Relaxed structures: Mg2GeO4

The amount of Bi in Mg2GeO4 was varied, by putting it in place of one Ge atom in cells of 56 and 28 atoms. In each cell the atoms and the lattice relaxed.

Mg2GeO4 (Imma), relaxed in AM05 (VASP):
{"group": "Imma", "cell": {"a": 5.897, "b": 5.909, "c": 8.385}, "sites": [["Ge", "4d", 0.25, 0.25, 0.75], ["Mg", "4a", 0, 0, 0], ["Mg", "4e", 0, 0.25, 0.3906], ["O", "8h", 0, 0.0272, 0.7506], ["O", "8i", 0.2355, 0.25, 0.9706]]}

Mg2GeO4 (Imma), relaxed in HSE06 (our DFT code):
{"group": "Imma", "cell": {"a": 5.863, "b": 5.885, "c": 8.354}, "sites": [["Ge", "4d", 0.25, 0.25, 0.75], ["Mg", "4a", 0, 0, 0], ["Mg", "4e", 0, 0.25, 0.3899], ["O", "8h", 0, 0.0285, 0.7505], ["O", "8i", 0.236, 0.25, 0.9702]]}

Bi substituting for Ge in Mg2GeO4 (Imma), 12.5% Bi, spin-polarized, relaxed in r2SCAN (our DFT code):
{"group": "C2/m", "cell": {"a": 11.915, "b": 11.868, "c": 10.291, "beta": 125.33}, "sites": [["Bi", "2a", 0, 0, 0], ["Ge", "2b", 0, 0.5, 0], ["Ge", "4f", 0.25, 0.25, 0.5], ["Ge", "4h", 0, 0.2469, 0.5], ["Ge", "4i", 0.2404, 0.5, 0.9966], ["Mg", "4i", 0.0545, 0, 0.3664], ["Mg", "4i", 0.0607, 0.5, 0.3642], ["Mg", "8j", 0.0564, 0.2541, 0.8573], ["Mg", "8j", 0.2402, 0.374, 0.742], ["Mg", "8j", 0.2488, 0.3749, 0.2492], ["O", "4i", 0.1191, 0.5, 0.222], ["O", "4i", 0.1403, 0.5, 0.7757], ["O", "4i", 0.1426, 0, 0.2562], ["O", "4i", 0.148, 0, 0.7814], ["O", "8j", 0.1164, 0.2478, 0.7182], ["O", "8j", 0.1207, 0.3906, 0.9997], ["O", "8j", 0.1227, 0.358, 0.497], ["O", "8j", 0.1261, 0.1388, 0.5025], ["O", "8j", 0.1466, 0.2485, 0.2787], ["O", "8j", 0.148, 0.1212, 0.0067]]}

Bi substituting for Ge in Mg2GeO4 (Imma), 12.5% Bi, spin-polarized, relaxed in PBEsol (our DFT code):
{"group": "C2/m", "cell": {"a": 11.951, "b": 11.896, "c": 10.325, "beta": 125.34}, "sites": [["Bi", "2a", 0, 0, 0], ["Ge", "2b", 0, 0.5, 0], ["Ge", "4f", 0.25, 0.25, 0.5], ["Ge", "4h", 0, 0.247, 0.5], ["Ge", "4i", 0.2406, 0.5, 0.9967], ["Mg", "4i", 0.0543, 0, 0.3658], ["Mg", "4i", 0.0604, 0.5, 0.3635], ["Mg", "8j", 0.056, 0.2541, 0.8566], ["Mg", "8j", 0.2404, 0.374, 0.742], ["Mg", "8j", 0.2488, 0.3749, 0.2491], ["O", "4i", 0.1193, 0.5, 0.2221], ["O", "4i", 0.1407, 0.5, 0.7757], ["O", "4i", 0.1425, 0, 0.256], ["O", "4i", 0.148, 0, 0.7812], ["O", "8j", 0.1169, 0.2478, 0.7185], ["O", "8j", 0.1209, 0.3901, 0.9998], ["O", "8j", 0.1226, 0.3583, 0.4969], ["O", "8j", 0.1261, 0.1386, 0.5026], ["O", "8j", 0.1467, 0.2485, 0.2785], ["O", "8j", 0.1474, 0.1214, 0.0067]]}

Bi substituting for Ge in Mg2GeO4 (Imma), 12.5% Bi, spin-polarized, relaxed in r2SCAN+D3(BJ)-ATM (our DFT code):
{"group": "C2/m", "cell": {"a": 11.888, "b": 11.835, "c": 10.266, "beta": 125.33}, "sites": [["Bi", "2a", 0, 0, 0], ["Ge", "2b", 0, 0.5, 0], ["Ge", "4f", 0.25, 0.25, 0.5], ["Ge", "4h", 0, 0.2469, 0.5], ["Ge", "4i", 0.2404, 0.5, 0.9966], ["Mg", "4i", 0.0545, 0, 0.3667], ["Mg", "4i", 0.0609, 0.5, 0.3645], ["Mg", "8j", 0.0565, 0.2541, 0.8576], ["Mg", "8j", 0.2402, 0.374, 0.742], ["Mg", "8j", 0.2488, 0.3749, 0.2491], ["O", "4i", 0.1191, 0.5, 0.2223], ["O", "4i", 0.1401, 0.5, 0.7754], ["O", "4i", 0.1427, 0, 0.2565], ["O", "4i", 0.1479, 0, 0.7812], ["O", "8j", 0.1165, 0.2477, 0.7184], ["O", "8j", 0.1207, 0.3904, 0.9998], ["O", "8j", 0.1227, 0.3581, 0.497], ["O", "8j", 0.1262, 0.1387, 0.5027], ["O", "8j", 0.1465, 0.2484, 0.2784], ["O", "8j", 0.1481, 0.1214, 0.0069]]}

Bi substituting for Ge in Mg2GeO4 (Imma), 12.5% Bi, spin-polarized, relaxed in HSE06 (our DFT code):
{"group": "C2/m", "cell": {"a": 11.895, "b": 11.857, "c": 10.285, "beta": 125.3}, "sites": [["Bi", "2a", 0, 0, 0], ["Ge", "2b", 0, 0.5, 0], ["Ge", "4f", 0.25, 0.25, 0.5], ["Ge", "4h", 0, 0.2471, 0.5], ["Ge", "4i", 0.2406, 0.5, 0.9968], ["Mg", "4i", 0.0544, 0, 0.3664], ["Mg", "4i", 0.0604, 0.5, 0.3636], ["Mg", "8j", 0.0564, 0.2541, 0.8572], ["Mg", "8j", 0.2404, 0.374, 0.7421], ["Mg", "8j", 0.2488, 0.3748, 0.2492], ["O", "4i", 0.1188, 0.5, 0.2215], ["O", "4i", 0.1408, 0.5, 0.7764], ["O", "4i", 0.1413, 0, 0.2546], ["O", "4i", 0.1483, 0, 0.7817], ["O", "8j", 0.1162, 0.248, 0.7177], ["O", "8j", 0.1207, 0.3909, 0.9996], ["O", "8j", 0.1227, 0.3578, 0.497], ["O", "8j", 0.1259, 0.1392, 0.5024], ["O", "8j", 0.1468, 0.2486, 0.2794], ["O", "8j", 0.1471, 0.1206, 0.0062]]}

Bi substituting for Ge in Mg2GeO4 (Imma), 25% Bi, relaxed in r2SCAN (our DFT code):
{"group": "P2/m", "cell": {"a": 6.06, "b": 5.984, "c": 8.422, "beta": 90.14}, "sites": [["Bi", "1a", 0, 0, 0], ["Ge", "1d", 0.5, 0, 0], ["Ge", "1f", 0, 0.5, 0.5], ["Ge", "1h", 0.5, 0.5, 0.5], ["Mg", "2m", 0.2491, 0, 0.3705], ["Mg", "2n", 0.26, 0.5, 0.1463], ["Mg", "4o", 0.2599, 0.2517, 0.7424], ["O", "2m", 0.0315, 0, 0.7427], ["O", "2m", 0.4945, 0, 0.7776], ["O", "2n", 0.0154, 0.5, 0.7214], ["O", "2n", 0.4837, 0.5, 0.7167], ["O", "4o", 0.2528, 0.2842, 0.4984], ["O", "4o", 0.2797, 0.2382, 0.9946]]}

Bi substituting for Ge in Mg2GeO4 (Imma), 25% Bi, relaxed in PBEsol (our DFT code):
{"group": "P2/m", "cell": {"a": 6.074, "b": 5.997, "c": 8.447, "beta": 90.09}, "sites": [["Bi", "1a", 0, 0, 0], ["Ge", "1d", 0.5, 0, 0], ["Ge", "1f", 0, 0.5, 0.5], ["Ge", "1h", 0.5, 0.5, 0.5], ["Mg", "2m", 0.2491, 0, 0.3697], ["Mg", "2n", 0.2598, 0.5, 0.147], ["Mg", "4o", 0.2595, 0.2516, 0.7426], ["O", "2m", 0.0315, 0, 0.7431], ["O", "2m", 0.4939, 0, 0.7775], ["O", "2n", 0.0157, 0.5, 0.7216], ["O", "2n", 0.4832, 0.5, 0.7171], ["O", "4o", 0.2527, 0.2836, 0.4983], ["O", "4o", 0.2792, 0.2389, 0.9947]]}

Bi substituting for Ge in Mg2GeO4 (Imma), 25% Bi, relaxed in AM05 (VASP):
{"group": "P2/m", "cell": {"a": 6.078, "b": 6.002, "c": 8.452, "beta": 90.07}, "sites": [["Bi", "1a", 0, 0, 0], ["Ge", "1d", 0.5, 0, 0], ["Ge", "1f", 0, 0.5, 0.5], ["Ge", "1h", 0.5, 0.5, 0.5], ["Mg", "2m", 0.2491, 0, 0.3695], ["Mg", "2n", 0.2601, 0.5, 0.1472], ["Mg", "4o", 0.2594, 0.2516, 0.7425], ["O", "2m", 0.0315, 0, 0.7431], ["O", "2m", 0.4938, 0, 0.7778], ["O", "2n", 0.0155, 0.5, 0.7213], ["O", "2n", 0.483, 0.5, 0.7167], ["O", "4o", 0.2528, 0.2836, 0.4983], ["O", "4o", 0.2792, 0.2388, 0.9948]]}

Bi substituting for Ge in Mg2GeO4 (Imma), 25% Bi, relaxed in r2SCAN+D3(BJ)-ATM (our DFT code):
{"group": "P2/m", "cell": {"a": 6.047, "b": 5.967, "c": 8.399, "beta": 90.15}, "sites": [["Bi", "1a", 0, 0, 0], ["Ge", "1d", 0.5, 0, 0], ["Ge", "1f", 0, 0.5, 0.5], ["Ge", "1h", 0.5, 0.5, 0.5], ["Mg", "2m", 0.2492, 0, 0.3707], ["Mg", "2n", 0.2597, 0.5, 0.1461], ["Mg", "4o", 0.2599, 0.2517, 0.7425], ["O", "2m", 0.0315, 0, 0.7423], ["O", "2m", 0.4946, 0, 0.7773], ["O", "2n", 0.0155, 0.5, 0.7218], ["O", "2n", 0.4839, 0.5, 0.717], ["O", "4o", 0.2527, 0.2841, 0.4983], ["O", "4o", 0.2798, 0.2386, 0.9945]]}

Bi substituting for Ge in Mg2GeO4 (Imma), 25% Bi, relaxed in HSE06 (our DFT code):
{"group": "P2/m", "cell": {"a": 6.048, "b": 5.978, "c": 8.422, "beta": 90.07}, "sites": [["Bi", "1a", 0, 0, 0], ["Ge", "1d", 0.5, 0, 0], ["Ge", "1f", 0, 0.5, 0.5], ["Ge", "1h", 0.5, 0.5, 0.5], ["Mg", "2m", 0.249, 0, 0.3701], ["Mg", "2n", 0.2608, 0.5, 0.1464], ["Mg", "4o", 0.2595, 0.2515, 0.7423], ["O", "2m", 0.0307, 0, 0.7442], ["O", "2m", 0.4942, 0, 0.7782], ["O", "2n", 0.0147, 0.5, 0.7206], ["O", "2n", 0.4834, 0.5, 0.7162], ["O", "4o", 0.2527, 0.2848, 0.4983], ["O", "4o", 0.2789, 0.2367, 0.9952]]}
